Relaxed structures from a DFT study of the I2 stacking fault on (0001) in a random wurtzite Al0.833Sc0.167N alloy

They can include metastable forms and reference structures, such as a clean host or a free molecule. Learned potentials proposed many of the starting structures, and made any amorphous part.

The alloy (Al60N72Sc12), relaxed in r2SCAN:
144
Lattice="9.5503 -5.5139 0 0 11.0278 0 0 1.838 15.149" pbc="T T T"
Al 1.602 0.91 0.243
Al 4.715 0.924 0.249
Sc 7.934 1 0.179
Sc 0.031 3.62 0.152
Al 6.297 3.692 0.243
Al 0.05 9.189 0.206
Al 3.237 9.171 0.221
Al 6.295 -1.855 0.309
Al 3.235 3.696 0.304
Al 4.781 6.426 0.282
Al 7.955 6.406 0.263
Al 1.683 6.485 0.286
N 1.569 1.068 2.125
N 6.219 3.588 2.13
N 7.979 6.571 2.14
N 0.005 9.05 2.064
N 3.349 9.106 2.101
N 6.37 -1.817 2.197
N 9.522 -1.797 2.229
N 4.741 0.879 2.164
N 1.619 6.448 2.226
N 4.817 6.407 2.18
N 7.918 0.912 2.261
N 3.188 3.687 2.269
Al 1.549 4.601 2.743
Sc 7.93 4.584 2.726
Sc 1.641 10.088 2.703
Al 9.546 -3.605 2.785
Al 4.808 -0.941 2.775
Al 7.94 -0.911 2.795
Al 3.177 1.809 2.762
Al 6.307 1.808 2.777
Al 9.513 1.809 2.772
Al 4.794 4.613 2.79
Al 3.266 7.344 2.755
Al 6.385 7.394 2.756
N 1.435 4.547 4.608
N 3.333 7.431 4.633
N 9.541 -3.686 4.693
N 4.796 -0.947 4.675
N 7.923 -0.908 4.711
N 3.163 1.619 4.671
N 6.321 1.846 4.682
N 9.39 1.932 4.658
N 4.943 4.697 4.7
N 6.431 7.395 4.662
N 7.988 4.634 4.8
N 1.579 10.041 4.776
Sc 3.18 3.644 5.127
Sc 1.577 6.482 5.22
Al 9.486 -1.855 5.286
Al 6.371 -1.835 5.282
Al 1.529 0.846 5.288
Al 4.8 0.846 5.256
Al 7.91 0.925 5.276
Al 6.434 3.666 5.3
Al 9.524 3.686 5.343
Al 4.865 6.524 5.261
Al 7.959 6.464 5.301
Al 3.22 9.204 5.303
N 4.902 0.813 7.135
N 6.372 -1.833 7.187
N 9.524 -1.835 7.212
N 1.426 0.826 7.175
N 7.996 0.894 7.207
N 6.513 3.589 7.187
N 3.088 3.715 7.162
N 9.548 3.651 7.244
N 7.921 6.476 7.205
N 4.784 6.617 7.157
N 3.165 9.204 7.211
N 1.589 6.438 7.298
Al 9.51 -3.667 7.799
Al 4.782 -0.967 7.783
Al 7.932 -0.928 7.78
Sc 3.168 1.765 7.766
Al 6.404 1.78 7.766
Al 1.569 4.592 7.803
Sc 4.815 4.637 7.758
Al 7.998 4.645 7.771
Al 0.002 7.352 7.81
Al 3.174 7.384 7.814
Al 6.369 7.41 7.808
Al 1.56 10.075 7.81
N 4.703 -0.97 9.7
N 7.831 -0.977 9.706
N 6.244 1.779 9.671
N 0.033 1.878 9.719
N 1.74 4.495 9.712
N 7.969 4.81 9.689
N 3.18 7.321 9.727
N 0.072 7.408 9.719
N 6.338 7.384 9.737
N 1.589 10.115 9.746
N 3.192 1.784 9.857
N 4.828 4.591 9.858
Al 7.959 -2.788 10.313
Al 6.255 -0.03 10.263
Sc 7.913 2.862 10.328
Al 4.727 8.247 10.32
Al 1.626 8.282 10.343
Al 0.032 11.095 10.343
Al 3.171 -0.039 10.382
Al 1.639 2.715 10.372
Al 4.748 2.739 10.385
Sc 0.047 5.452 10.366
Al 3.229 5.494 10.369
Al 6.371 5.592 10.375
N 6.195 0.049 12.147
N 8.083 -2.84 12.216
N 4.628 8.189 12.225
N 3.159 -0.033 12.308
N 1.651 2.717 12.291
N 4.761 2.778 12.301
N 3.198 5.495 12.288
N 6.363 5.584 12.296
N 1.583 8.258 12.261
N 0.042 11.056 12.282
N 7.944 2.965 12.436
N 0.138 5.423 12.48
Sc 6.339 -1.876 12.845
Sc 7.905 0.939 12.84
Al 1.622 0.913 12.909
Al 4.715 0.946 12.875
Al 0.069 3.556 12.892
Al 3.183 3.686 12.903
Al 6.286 3.772 12.905
Al 4.742 6.426 12.894
Al 7.991 6.409 12.896
Al 1.683 6.452 12.93
Al 0.071 9.248 12.887
Al 3.153 9.168 12.894
N 9.548 -2.056 14.753
N 1.648 0.919 14.843
N 4.763 0.937 14.783
N 7.812 0.859 14.84
N 3.149 3.71 14.822
N 6.175 3.773 14.774
N 7.943 6.391 14.839
N 1.762 6.535 14.825
N 4.77 6.467 14.807
N 3.245 9.199 14.803
N 0.187 9.253 14.758
N 6.357 -1.852 14.912

The alloy (Al60N72Sc12), relaxed in r2SCAN:
144
Lattice="9.5503 -5.5139 0 0 11.0278 0 1.5917 -0.919 15.1422" pbc="T T T"
Al 3.24 -1.854 0.225
Sc 7.928 1 0.176
Sc 0.036 3.615 0.151
Al 6.292 3.689 0.246
Al 0.049 9.188 0.209
Al 6.295 -1.853 0.312
Al 1.604 0.906 0.251
Al 4.711 0.924 0.256
Al 3.236 3.692 0.311
Al 4.782 6.428 0.284
Al 7.956 6.404 0.263
Al 1.685 6.485 0.287
N 7.979 -4.457 2.14
N 3.352 -1.919 2.103
N 1.573 1.067 2.136
N 9.558 3.538 2.066
N 6.214 3.584 2.131
N 6.369 -1.816 2.2
N 9.523 -1.8 2.231
N 4.74 0.879 2.17
N 1.62 6.448 2.225
N 4.815 6.406 2.184
N 7.919 0.911 2.258
N 3.185 3.684 2.28
Sc 1.643 -0.941 2.709
Al 1.546 4.604 2.746
Sc 7.927 4.582 2.717
Al 6.385 -3.635 2.755
Al 9.544 -3.608 2.79
Al 4.81 -0.94 2.781
Al 7.941 -0.911 2.795
Al 3.181 1.807 2.778
Al 6.309 1.805 2.778
Al 9.514 1.809 2.768
Al 4.791 4.612 2.795
Al 3.264 7.347 2.755
N 1.424 4.557 4.613
N 3.327 7.442 4.632
N 9.533 -3.691 4.699
N 6.427 -3.638 4.661
N 4.803 -0.944 4.679
N 7.923 -0.908 4.713
N 3.173 1.621 4.7
N 6.33 1.844 4.677
N 9.394 1.938 4.652
N 4.934 4.694 4.707
N 7.981 4.625 4.784
N 1.585 10.049 4.783
Sc 3.165 3.652 5.131
Sc 1.574 6.495 5.23
Al 7.948 -4.582 5.3
Al 9.482 -1.859 5.288
Al 3.229 -1.815 5.31
Al 6.373 -1.84 5.28
Al 4.824 0.846 5.271
Al 1.525 0.852 5.296
Al 7.918 0.929 5.277
Al 6.43 3.659 5.297
Al 9.522 3.695 5.334
Al 4.853 6.527 5.256
N 4.754 6.617 7.146
N 6.381 -1.854 7.182
N 3.188 -1.799 7.221
N 9.516 -1.847 7.213
N 1.422 0.845 7.185
N 4.955 0.813 7.157
N 8.02 0.899 7.204
N 6.495 3.575 7.18
N 3.049 3.726 7.171
N 9.551 3.68 7.225
N 7.893 6.43 7.204
N 1.576 6.482 7.312
Sc 3.2 1.757 7.721
Sc 4.792 4.633 7.731
Al 9.466 -3.692 7.79
Al 6.347 -3.646 7.79
Al 4.822 -0.966 7.806
Al 7.934 -0.929 7.764
Al 6.452 1.788 7.807
Al 9.543 1.891 7.818
Al 1.535 4.631 7.8
Al 7.977 4.596 7.793
Al 3.173 7.411 7.833
Al 1.571 10.09 7.795
N 9.421 -3.735 9.712
N 4.788 -0.971 9.731
N 7.836 -0.973 9.669
N 1.627 -0.892 9.719
N 6.418 1.827 9.741
N 9.545 2.045 9.722
N 1.663 4.645 9.715
N 7.926 4.625 9.728
N 6.294 7.309 9.706
N 3.35 1.727 9.797
N 4.766 4.563 9.817
N 3.181 7.369 9.758
Al 7.85 -2.78 10.265
Al 6.332 -0.013 10.331
Sc 9.502 0.095 10.342
Al 6.328 5.5 10.339
Al 9.55 5.475 10.306
Al 3.242 -0.068 10.362
Sc 1.644 2.691 10.376
Al 4.843 2.731 10.38
Al 7.942 2.83 10.351
Al 3.21 5.531 10.36
Al 4.765 8.249 10.357
Al 1.615 8.331 10.355
N 7.794 -2.699 12.147
N 6.235 5.444 12.243
N 9.679 5.425 12.211
N 3.254 -0.061 12.281
N 6.343 0.026 12.256
N 4.811 2.732 12.298
N 7.939 2.822 12.277
N 3.171 5.507 12.275
N 1.63 8.294 12.29
N 4.754 8.252 12.287
N 9.533 0.204 12.448
N 1.738 2.661 12.491
Sc 9.506 -1.822 12.845
Sc 7.944 6.403 12.847
Al 3.213 -1.852 12.91
Al 6.309 -1.803 12.861
Al 1.671 0.788 12.884
Al 4.775 0.925 12.896
Al 7.868 1.012 12.892
Al 9.575 3.646 12.887
Al 3.287 3.693 12.929
Al 6.338 3.675 12.901
Al 4.749 6.421 12.888
Al 1.66 6.489 12.896
N 1.594 0.693 14.747
N 9.407 -1.901 14.841
N 3.24 -1.841 14.842
N 6.356 -1.815 14.772
N 4.739 0.948 14.817
N 7.757 1.015 14.762
N 9.529 3.63 14.833
N 6.362 3.712 14.811
N 3.36 3.777 14.824
N 4.837 6.448 14.798
N 1.775 6.494 14.764
N 7.951 6.421 14.912

The alloy (Al60N72Sc12), relaxed in r2SCAN:
144
Lattice="9.5503 -5.5139 0 0 11.0278 0 -1.5917 -0.919 15.1514" pbc="T T T"
Al 3.237 -1.854 0.224
Al 1.605 0.91 0.245
Sc 7.931 0.995 0.179
Sc 0.034 3.619 0.159
Al 6.294 3.688 0.241
Al 0.05 9.188 0.201
Al 7.958 -4.617 0.257
Al 6.295 -1.858 0.308
Al 4.713 0.92 0.251
Al 3.232 3.693 0.3
Al 4.779 6.428 0.279
Al 1.68 6.486 0.281
N 7.979 -4.453 2.135
N 3.352 -1.919 2.103
N 1.573 1.068 2.128
N 6.217 3.586 2.128
N 0.007 9.048 2.058
N 6.369 -1.817 2.2
N 4.74 0.878 2.165
N -0.028 3.715 2.236
N 1.618 6.446 2.218
N 4.817 6.409 2.178
N 7.916 0.909 2.26
N 3.185 3.685 2.261
Sc 1.64 -0.942 2.698
Al 1.552 4.601 2.742
Sc 7.932 4.585 2.713
Al 3.263 7.344 2.749
Al 6.387 -3.634 2.759
Al 4.812 -0.938 2.783
Al 7.939 -0.912 2.798
Al 3.182 1.812 2.767
Al 6.306 1.808 2.775
Al -0.004 1.904 2.787
Al 4.787 4.612 2.783
Al -0.036 7.321 2.765
N 1.436 4.547 4.606
N -0.159 7.445 4.646
N 3.326 7.431 4.625
N 6.435 -3.635 4.672
N 4.805 -0.941 4.691
N 7.925 -0.907 4.715
N 3.174 1.626 4.68
N -0.007 1.816 4.695
N 6.322 1.853 4.678
N 4.928 4.698 4.689
N 1.582 -0.993 4.766
N 7.992 4.632 4.786
Sc 3.172 3.649 5.15
Sc 1.569 6.483 5.225
Al 4.856 6.525 5.249
Al 7.962 -4.576 5.312
Al 3.223 -1.827 5.293
Al 6.38 -1.835 5.296
Al 1.542 0.837 5.277
Al 4.812 0.857 5.276
Al 7.91 0.934 5.268
Al -0.062 3.648 5.275
Al 6.428 3.68 5.281
Al -0.026 9.194 5.34
N 4.763 6.621 7.138
N 7.926 -4.579 7.231
N 3.175 -1.828 7.195
N 6.392 -1.832 7.216
N 1.457 0.803 7.153
N 4.929 0.841 7.172
N 7.989 0.914 7.191
N -0.027 3.649 7.191
N 6.495 3.628 7.155
N 3.056 3.731 7.196
N 0.004 9.151 7.241
N 1.561 6.443 7.304
Al 6.353 -3.64 7.797
Al 1.572 -0.973 7.796
Al 4.786 -0.962 7.775
Al 7.974 -0.906 7.76
Al -0.007 1.807 7.774
Sc 3.171 1.774 7.78
Al 6.435 1.853 7.771
Al 1.516 4.603 7.825
Al 8 4.6 7.792
Sc 4.792 4.653 7.762
Al -0.019 7.349 7.845
Al 3.151 7.383 7.805
N 6.249 -3.731 9.718
N 1.604 -0.965 9.73
N 4.659 -0.982 9.678
N 8.045 -0.857 9.676
N 0.168 1.747 9.684
N 6.371 2.045 9.69
N 1.566 4.561 9.74
N 7.993 4.638 9.718
N 3.113 7.311 9.717
N -0.021 7.37 9.768
N 3.238 1.822 9.872
N 4.744 4.636 9.863
Al 4.669 -2.79 10.276
Sc 8.025 -2.81 10.347
Al 0.061 -0.04 10.332
Sc 6.332 0.093 10.323
Al 0.026 5.536 10.348
Al 3.114 5.496 10.346
Al 6.381 5.489 10.347
Al 3.153 -0.033 10.37
Al 1.643 2.738 10.374
Al 4.775 2.824 10.403
Al 7.979 2.83 10.353
Al 1.573 8.252 10.356
N 4.606 -2.715 12.158
N 3.014 5.435 12.247
N 6.507 5.433 12.242
N 0.072 -0.041 12.26
N 3.162 0.007 12.286
N 1.607 2.736 12.291
N 4.769 2.816 12.321
N 7.993 2.787 12.29
N -0.019 5.506 12.263
N 1.563 8.253 12.287
N 6.35 0.197 12.431
N 8.106 -2.847 12.461
Sc 6.32 -1.83 12.842
Sc 4.744 6.383 12.844
Al 8.044 -4.71 12.887
Al 3.123 -1.817 12.876
Al 1.593 0.926 12.896
Al 4.69 1.001 12.905
Al 8.021 0.978 12.889
Al 0.093 3.698 12.928
Al 3.146 3.669 12.903
Al 6.397 3.652 12.91
Al 1.549 6.424 12.895
Al 0.027 9.189 12.902
N 7.966 -4.809 14.751
N 6.224 -1.904 14.843
N 3.171 -1.822 14.784
N 1.558 0.949 14.817
N 4.58 1.009 14.775
N 6.35 3.635 14.849
N 3.175 3.71 14.814
N 0.169 3.778 14.822
N 1.648 6.449 14.804
N -1.411 6.495 14.758
N 0.056 9.193 14.839
N 4.764 6.418 14.91

The alloy (Al60N72Sc12), relaxed in r2SCAN:
144
Lattice="9.5503 -5.5139 0 0 11.0278 0 1.5917 0.919 15.1521" pbc="T T T"
Al 1.593 0.916 0.24
Al 6.291 3.674 0.243
Al 0.039 9.169 0.204
Al 3.237 9.176 0.235
Sc 9.574 -1.892 0.25
Al 6.317 -1.846 0.297
Al 4.727 0.925 0.251
Sc 7.935 0.977 0.256
Al 3.217 3.698 0.298
Al 4.78 6.427 0.281
Al 7.963 6.416 0.254
Al 1.666 6.479 0.27
N 1.56 1.073 2.127
N 9.552 3.516 2.065
N 6.211 3.574 2.13
N 7.989 6.577 2.138
N 3.349 9.11 2.11
N 6.383 -1.809 2.202
N 4.745 0.882 2.167
N 1.614 6.443 2.229
N 4.818 6.408 2.177
N 9.519 -1.795 2.302
N 7.918 0.901 2.317
N 3.176 3.692 2.268
Sc 7.927 4.581 2.703
Sc 1.635 10.087 2.695
Al 9.544 -3.614 2.822
Al 4.814 -0.939 2.775
Al 3.176 1.813 2.756
Al 6.302 1.805 2.801
Al 9.517 1.804 2.802
Al 1.553 4.606 2.78
Al 4.787 4.613 2.782
Al 3.267 7.345 2.754
Al 6.391 7.395 2.751
Al 7.937 -0.915 2.859
N 1.438 4.549 4.649
N 3.344 7.439 4.631
N 9.54 -3.695 4.73
N 4.807 -0.942 4.676
N 3.165 1.622 4.661
N 6.323 1.845 4.699
N 9.394 1.925 4.685
N 4.937 4.701 4.685
N 6.441 7.392 4.662
N 7.932 -0.909 4.779
N 7.992 4.621 4.775
N 1.585 10.036 4.767
Sc 3.189 3.641 5.143
Sc 1.596 6.496 5.233
Al 9.5 -1.869 5.336
Al 6.365 -1.845 5.301
Al 1.545 0.837 5.288
Al 4.795 0.851 5.263
Al 7.91 0.937 5.318
Al 6.428 3.675 5.285
Al 9.528 3.688 5.343
Al 7.952 6.436 5.312
Al 4.871 6.524 5.258
Al 3.232 9.212 5.302
N 4.889 0.835 7.138
N 6.366 -1.846 7.202
N 1.451 0.809 7.163
N 6.486 3.6 7.153
N 3.081 3.729 7.175
N 9.561 3.65 7.239
N 7.902 6.405 7.22
N 4.797 6.623 7.15
N 3.191 9.231 7.21
N 9.542 -1.866 7.298
N 7.991 0.917 7.278
N 1.625 6.485 7.298
Al 9.499 -3.775 7.787
Al 4.799 -0.929 7.801
Al 7.92 -0.937 7.772
Sc 3.151 1.788 7.793
Al 6.36 1.829 7.767
Al 9.592 1.857 7.834
Al 7.984 4.552 7.802
Al 1.595 4.656 7.811
Sc 4.804 4.655 7.77
Al 3.224 7.428 7.82
Al 6.381 7.39 7.827
Al 1.574 10.068 7.813
N 7.819 -0.991 9.649
N 6.14 1.946 9.649
N 9.529 -3.922 9.67
N 4.739 -0.868 9.708
N 9.696 1.894 9.722
N 7.938 4.503 9.717
N 1.74 4.705 9.693
N 6.385 7.343 9.746
N 3.283 7.422 9.72
N 1.611 10.08 9.731
N 4.773 4.656 9.847
N 3.095 1.864 9.873
Sc 9.588 -1.916 10.144
Sc 7.882 0.979 10.196
Al 6.284 -1.831 10.306
Al 6.313 3.697 10.347
Al 9.578 3.673 10.338
Al 7.938 6.318 10.305
Al 1.721 6.504 10.284
Al 3.203 9.222 10.325
Al 1.565 0.839 10.367
Al 4.695 0.951 10.366
Al 3.203 3.722 10.391
Al 4.804 6.477 10.368
N 9.669 -1.947 12.207
N 6.241 -1.738 12.211
N 7.959 6.24 12.223
N 1.773 6.519 12.207
N 3.205 9.235 12.246
N 1.577 0.836 12.283
N 4.719 0.962 12.292
N 7.805 1.006 12.266
N 9.558 3.625 12.278
N 3.19 3.708 12.316
N 6.314 3.684 12.26
N 4.831 6.483 12.278
Sc 7.924 -2.806 12.839
Sc 9.567 0.027 12.769
Al 1.641 2.672 12.841
Al 1.664 8.298 12.833
Al 3.185 0 12.891
Al 6.292 0.051 12.871
Al 4.756 2.782 12.897
Al 7.888 2.798 12.855
Al 9.547 5.441 12.892
Al 6.348 5.484 12.876
Al 3.268 5.561 12.879
Al 4.756 8.306 12.873
N 1.593 2.579 14.727
N 1.74 8.312 14.731
N 9.443 -0.055 14.815
N 3.227 -0.004 14.843
N 6.355 0.016 14.792
N 4.749 2.787 14.827
N 7.802 2.831 14.752
N 6.355 5.539 14.804
N 9.526 5.471 14.849
N 3.317 5.6 14.805
N 4.826 8.288 14.798
N 7.949 -2.769 14.92

The alloy (Al60N72Sc12), relaxed in r2SCAN:
144
Lattice="9.5503 -5.5139 0 0 11.0278 0 -1.5917 0.919 15.1586" pbc="T T T"
Al 3.238 -1.849 0.222
Al 1.588 0.918 0.235
Sc 7.94 0.971 0.246
Sc 0.029 3.625 0.232
Al 6.296 3.667 0.235
Al 0.042 9.177 0.212
Al 6.309 -1.848 0.302
Al 4.73 0.922 0.256
Al 3.227 3.695 0.309
Al 4.779 6.425 0.28
Al 7.954 6.411 0.258
Al 1.675 6.486 0.274
N 7.984 -4.453 2.139
N 3.352 -1.916 2.1
N 1.56 1.074 2.124
N 6.213 3.57 2.124
N 0.006 9.039 2.072
N 6.38 -1.809 2.204
N 4.747 0.879 2.171
N 1.618 6.449 2.228
N 4.816 6.407 2.178
N 7.92 0.903 2.308
N -0.033 3.72 2.284
N 3.181 3.689 2.277
Sc 1.64 -0.939 2.699
Sc 7.925 4.581 2.706
Al 6.388 -3.633 2.752
Al 4.813 -0.94 2.78
Al 7.936 -0.914 2.849
Al 3.177 1.81 2.76
Al 6.304 1.804 2.801
Al -0.009 1.901 2.81
Al 1.553 4.609 2.767
Al 4.792 4.611 2.783
Al -0.031 7.321 2.796
Al 3.268 7.349 2.752
N 1.433 4.554 4.631
N 3.342 7.443 4.629
N 6.437 -3.637 4.664
N 4.805 -0.942 4.683
N 3.167 1.622 4.674
N -0.015 1.82 4.713
N 6.325 1.843 4.699
N 4.941 4.698 4.689
N -0.154 7.442 4.68
N 7.928 -0.908 4.766
N 7.989 4.622 4.776
N 1.587 10.039 4.772
Sc 3.182 3.649 5.132
Sc 1.596 6.495 5.231
Al 7.954 -4.59 5.309
Al 3.231 -1.816 5.312
Al 6.366 -1.845 5.3
Al 1.534 0.843 5.283
Al 4.802 0.849 5.273
Al 7.915 0.937 5.312
Al -0.052 3.647 5.318
Al 6.431 3.67 5.291
Al 4.865 6.524 5.256
Al -0.024 9.206 5.339
N 4.781 6.617 7.148
N 6.37 -1.853 7.203
N 3.189 -1.797 7.226
N 1.428 0.824 7.155
N 4.903 0.829 7.157
N 6.492 3.589 7.164
N 3.065 3.741 7.164
N 7.906 6.41 7.216
N 0.008 9.176 7.232
N 8.007 0.917 7.266
N -0.012 3.653 7.259
N 1.624 6.481 7.297
Sc 3.141 1.791 7.749
Al 6.373 -3.655 7.805
Al 4.808 -0.941 7.812
Al 7.936 -0.938 7.756
Al -0.061 1.774 7.8
Al 6.386 1.815 7.786
Al 1.569 4.65 7.816
Sc 4.801 4.641 7.753
Al 7.983 4.564 7.806
Al 0.05 7.386 7.819
Al 3.213 7.419 7.837
Al 1.567 10.088 7.801
N 7.84 -0.988 9.625
N 1.606 -0.895 9.709
N 4.762 -0.905 9.732
N -0.04 1.655 9.694
N 6.204 1.904 9.683
N 7.938 4.531 9.728
N 1.7 4.698 9.705
N 6.357 7.291 9.711
N 0.171 7.455 9.697
N 3.094 1.863 9.812
N 4.775 4.588 9.827
N 3.267 7.401 9.755
Sc 7.981 0.97 10.221
Al 6.338 -1.902 10.256
Al 3.168 -1.794 10.31
Al 4.686 0.948 10.309
Sc 0.008 3.638 10.285
Al 7.924 6.349 10.32
Al 1.685 6.497 10.318
Al 0.038 9.233 10.32
Al 1.555 0.891 10.361
Al 3.179 3.7 10.36
Al 6.339 3.669 10.359
Al 4.79 6.402 10.351
N 6.477 -1.952 12.141
N 3.066 -1.728 12.215
N 4.623 1.002 12.205
N 0.02 9.233 12.243
N 1.524 0.963 12.291
N 8.118 0.987 12.312
N 6.378 3.616 12.296
N 3.12 3.696 12.273
N 4.786 6.269 12.26
N 7.949 6.356 12.251
N 1.654 6.474 12.251
N 0.001 3.699 12.394
Al 7.985 -2.843 12.841
Sc 6.356 0.008 12.777
Al 4.699 2.789 12.844
Al -0.004 0.002 12.887
Al 3.11 0.061 12.861
Al 1.576 2.778 12.923
Al 8.032 2.789 12.864
Al 6.371 5.444 12.895
Al 3.171 5.492 12.884
Al 0.097 5.557 12.909
Sc 4.743 8.24 12.856
Al 1.579 8.304 12.858
N 7.942 -2.938 14.729
N 4.621 2.819 14.745
N 6.248 -0.067 14.816
N 0.04 0.001 14.841
N 3.175 0.021 14.784
N 1.571 2.782 14.849
N 3.177 5.537 14.812
N 0.154 5.607 14.832
N -1.436 8.323 14.756
N 1.648 8.289 14.79
N 6.348 5.469 14.852
N 4.764 8.261 14.933

The alloy (Al60N72Sc12), relaxed in r2SCAN:
144
Lattice="9.5503 -5.5139 0 0 11.0278 0 0 -1.838 15.1584" pbc="T T T"
Al 3.235 -1.85 0.225
Al 1.584 0.924 0.226
Sc 7.938 0.979 0.236
Sc 0.015 3.633 0.238
Al 6.297 3.669 0.242
Al 0.051 9.173 0.216
Al 7.96 -4.606 0.26
Al 6.305 -1.846 0.293
Al 4.714 0.924 0.256
Al 3.226 3.693 0.302
Al 4.785 6.424 0.28
Al 1.682 6.472 0.281
N 7.988 -4.445 2.142
N 3.349 -1.917 2.102
N 1.557 1.08 2.117
N 6.215 3.574 2.129
N 0.01 9.04 2.075
N 6.379 -1.809 2.197
N 4.739 0.881 2.169
N 1.622 6.441 2.234
N 4.821 6.408 2.177
N 9.518 -1.791 2.29
N 7.919 0.902 2.299
N 3.182 3.69 2.27
Sc 1.641 -0.933 2.696
Sc 7.929 4.585 2.705
Al 6.389 -3.63 2.754
Al 9.543 -3.609 2.817
Al 4.812 -0.939 2.775
Al 7.935 -0.913 2.846
Al 3.173 1.814 2.758
Al 6.302 1.804 2.793
Al 9.519 1.806 2.79
Al 1.557 4.604 2.774
Al 4.792 4.613 2.783
Al 3.27 7.347 2.752
N 1.44 4.548 4.64
N 3.344 7.442 4.629
N 9.537 -3.692 4.725
N 6.437 -3.635 4.667
N 4.805 -0.942 4.676
N 3.164 1.624 4.665
N 6.322 1.843 4.692
N 9.393 1.927 4.673
N 4.94 4.702 4.687
N 1.584 -0.988 4.766
N 7.929 -0.911 4.761
N 7.989 4.624 4.78
Sc 3.191 3.646 5.142
Sc 1.592 6.496 5.223
Al 7.952 -4.588 5.314
Al 9.498 -1.862 5.325
Al 3.227 -1.815 5.302
Al 6.366 -1.841 5.299
Al 1.541 0.84 5.287
Al 4.797 0.851 5.262
Al 7.911 0.933 5.304
Al 6.428 3.67 5.287
Al 9.528 3.687 5.338
Al 4.866 6.525 5.261
N 4.894 0.832 7.139
N 7.905 -4.613 7.227
N 3.18 -1.796 7.209
N 6.366 -1.843 7.203
N 1.445 0.816 7.16
N 6.487 3.588 7.16
N 3.089 3.736 7.176
N 4.784 6.623 7.157
N 0.011 9.162 7.234
N 9.544 -1.852 7.278
N 7.996 0.905 7.25
N 1.614 6.483 7.288
Al 9.505 -3.742 7.782
Al 6.372 -3.635 7.82
Al 1.566 -0.951 7.814
Al 4.79 -0.934 7.795
Al 7.926 -0.936 7.776
Sc 3.154 1.789 7.776
Al 6.384 1.804 7.771
Al 7.986 4.553 7.79
Al 1.595 4.658 7.806
Sc 4.814 4.653 7.778
Al 0.027 7.364 7.826
Al 3.199 7.428 7.82
N 9.549 -3.857 9.663
N 6.363 -3.687 9.738
N 7.826 -1.001 9.66
N 1.592 -0.918 9.739
N 4.715 -0.886 9.7
N 6.193 1.889 9.655
N 7.946 4.516 9.702
N 1.761 4.707 9.69
N 0.12 7.403 9.709
N 3.232 7.424 9.722
N 3.122 1.868 9.852
N 4.818 4.645 9.868
Al 7.957 -4.681 10.246
Sc 0.065 3.649 10.211
Al 3.166 -1.803 10.337
Al 6.263 -1.837 10.287
Al 4.705 0.931 10.343
Sc 7.922 0.937 10.301
Al 6.356 3.642 10.331
Al 1.676 6.497 10.311
Al 0.018 9.185 10.325
Al 1.574 0.883 10.368
Al 3.232 3.717 10.378
Al 4.761 6.489 10.351
N 8.059 -4.712 12.137
N 6.196 -1.749 12.186
N 6.394 3.471 12.242
N 1.622 6.472 12.245
N 4.659 6.548 12.247
N 3.124 -1.785 12.271
N 1.583 0.929 12.298
N 4.721 0.926 12.256
N 9.548 3.607 12.254
N 0.158 3.734 12.306
N 3.237 3.712 12.29
N 7.97 0.845 12.411
Sc 7.934 -2.748 12.761
Al 0.026 -0.079 12.826
Sc 6.334 5.459 12.841
Al 4.695 -2.691 12.865
Al 3.157 0.024 12.891
Al 6.282 0.022 12.869
Al 4.767 2.722 12.881
Al 7.977 2.686 12.925
Al 1.68 2.782 12.899
Al 0.089 5.532 12.883
Al 3.173 5.545 12.879
Al 1.597 8.275 12.876
N 9.537 -5.679 14.715
N 7.83 -2.815 14.803
N 4.76 -2.731 14.786
N 3.151 0.031 14.823
N 6.194 0.061 14.763
N 1.738 2.831 14.823
N 4.772 2.778 14.809
N 3.242 5.528 14.805
N 0.175 5.557 14.774
N 1.634 8.275 14.834
N 7.946 2.722 14.875
N 6.359 5.503 14.921
